Relaxed surfaces of Al2Te5 (C2/m)

Miller indices refer to the conventional cell with roughly a = 13.5 Å, b = 4.2 Å, c = 9.7 Å, beta = 126.5°. A slab's termination, or an adsorbate's site, needn't be the most stable one. Unless it was free, the lattice is the bulk crystal's, which may come from another functional.

A (20-1) slab (4 Al and 10 Te atoms), relaxed in r2SCAN+rVV10:
14
Lattice="4.1677 0 0 2.0839 8.0142 0 0 0 25.169" pbc="T T F"
Te 4.165 1.526 7.146
Te 2.084 5.424 7.525
Al 4.167 3.871 8.178
Te 2.083 0.759 9.195
Al 2.082 5.662 10.182
Te 4.165 4.104 10.837
Te 2.084 8 11.243
Te 2.083 2.313 13.926
Te 4.171 6.208 14.332
Al 2.086 4.65 14.987
Te 4.169 1.539 15.974
Al 4.169 6.442 16.991
Te 2.084 4.889 17.644
Te 2.086 0.773 18.023

A (10-1) slab (12 Al and 30 Te atoms), relaxed in r2SCAN+rVV10:
42
Lattice="8.3355 0 0 0 11.1114 0 0 0 28.9942" pbc="T T F"
Te 0.007 0.133 7.667
Te 2.094 7.497 7.892
Te 6.245 7.494 7.89
Te 6.16 0.657 9.229
Te 2.175 0.66 9.251
Al 0.001 6.66 9.346
Al 4.17 6.652 9.359
Te -0.001 4.159 9.932
Te 4.17 4.157 9.945
Al 2.098 9.288 9.873
Al 6.24 9.288 9.867
Te -0.001 8.457 11.319
Te 4.171 8.425 11.352
Te 2.079 4.781 12.033
Te 6.258 4.784 12.036
Te 4.175 1.126 12.776
Te 8.328 1.146 12.778
Te 0.002 5.423 14.135
Te 4.167 5.426 14.126
Al 2.072 0.297 14.235
Al 6.264 0.29 14.248
Al 4.156 2.934 14.746
Al 0.012 2.927 14.759
Te 2.082 8.913 14.859
Te 6.253 8.91 14.868
Te 2.091 2.078 16.216
Te 6.245 2.098 16.218
Te 0.005 9.554 16.961
Te 4.161 9.552 16.958
Te 6.249 5.91 17.642
Te 2.085 5.879 17.676
Te 6.249 10.178 19.049
Al 4.18 5.047 19.127
Al 8.321 5.047 19.121
Te 2.084 10.176 19.063
Al 2.083 7.676 19.648
Al 6.25 7.683 19.635
Te 8.244 2.564 19.743
Te 4.26 2.567 19.765
Te 4.174 6.842 21.105
Te 8.325 6.838 21.102
Te 2.077 3.091 21.327
